Relaxed point defects in Rh3Nb (Pm-3m)

Each is one defect in a periodic cell, named by the atoms that it adds and removes. Nearby atoms may have rearranged, and its site needn't be the most stable one. Unless it was free, the lattice is the bulk crystal's, which may come from another functional.

One Nb vacancy (Nb11Rh36), relaxed in r2SCAN:
47
Lattice="3.8662 7.7325 3.8662 3.8662 3.8662 -7.7325 -7.7325 3.8662 3.8662" pbc="T T T"
Rh 1.939 3.866 -5.806
Rh 3.867 5.794 -5.805
Rh 1.933 1.933 -3.866
Nb 0.002 3.866 -3.869
Rh -1.938 5.806 -3.865
Rh 1.931 5.798 -3.865
Nb -0.017 7.734 -3.864
Nb 3.898 7.732 -3.898
Rh 5.805 9.671 -3.867
Rh -1.933 3.866 -1.933
Rh 1.935 3.87 -1.932
Rh -3.865 5.806 -1.938
Rh 0.003 5.802 -1.93
Rh 3.866 5.799 -1.933
Rh -1.941 7.731 -1.941
Rh 1.939 7.732 -1.939
Rh 0.003 9.662 -1.93
Rh 3.865 9.667 -1.931
Rh 1.932 11.594 -1.935
Nb -0.003 3.843 -0.003
Nb -3.869 3.866 0.002
Rh -1.93 5.802 0.003
Rh 1.93 5.803 -0.003
Nb -3.864 7.734 -0.017
Nb 0 7.732 0
Nb 3.864 7.731 0.017
Rh -1.93 9.662 0.003
Rh 1.93 9.663 -0.003
Nb 0.003 11.622 0.003
Rh -3.866 1.933 1.933
Rh -5.806 3.866 1.939
Rh -1.932 3.87 1.935
Rh 1.933 3.866 1.933
Rh -3.865 5.798 1.931
Rh -0.003 5.803 1.93
Rh -1.939 7.732 1.939
Rh 1.941 7.733 1.941
Rh -0.003 9.663 1.93
Rh 3.865 9.659 1.938
Rh -1.935 11.594 1.932
Rh -5.805 5.794 3.867
Rh -1.933 5.799 3.866
Nb -3.898 7.732 3.898
Nb 0.017 7.731 3.864
Rh -1.931 9.667 3.865
Rh 1.938 9.659 3.865
Rh -3.867 9.671 5.805

One Rh vacancy (Nb12Rh35), relaxed in r2SCAN:
47
Lattice="3.8662 7.7325 3.8662 3.8662 3.8662 -7.7325 -7.7325 3.8662 3.8662" pbc="T T T"
Nb 3.864 3.915 -7.682
Rh 1.942 3.882 -5.802
Rh 5.79 7.717 -5.797
Rh 1.93 1.938 -3.87
Nb -0.002 3.863 -3.86
Rh -1.931 5.803 -3.865
Rh 1.935 5.799 -3.879
Nb 0 7.732 -3.866
Nb 3.868 7.684 -3.917
Rh 5.799 9.666 -3.866
Rh -0.001 1.931 -1.919
Rh -1.933 3.866 -1.933
Rh 1.933 3.866 -1.933
Rh -3.866 5.816 -1.932
Rh 0.002 5.787 -1.918
Rh 3.867 5.801 -1.947
Rh -1.938 7.746 -1.933
Rh 1.934 7.732 -1.937
Rh -0.018 9.668 -1.928
Rh 3.865 9.651 -1.947
Rh 1.933 11.599 -1.933
Rh -1.928 1.932 0.014
Nb 0.002 3.817 0.048
Rh -1.933 5.799 0
Rh 1.936 5.795 0.003
Nb 0.007 7.723 0.005
Nb 3.866 7.732 0
Nb -3.868 7.782 -0.048
Rh -1.938 9.666 -0.014
Rh 1.937 9.668 -0.002
Nb 0.003 11.609 0.009
Rh -3.848 1.931 1.928
Rh -5.801 3.867 1.937
Rh -1.928 3.853 1.933
Rh -3.868 5.812 1.918
Rh 0 5.782 1.932
Rh -1.933 7.733 1.933
Rh 1.932 7.733 1.936
Rh 0 9.666 1.933
Rh -1.932 11.598 1.93
Rh -5.801 5.8 3.879
Rh -1.935 5.796 3.865
Nb -3.864 7.735 3.86
Nb -0.003 7.723 3.858
Rh -1.937 9.663 3.869
Nb -0.007 11.608 3.861
Rh -3.865 9.68 5.813
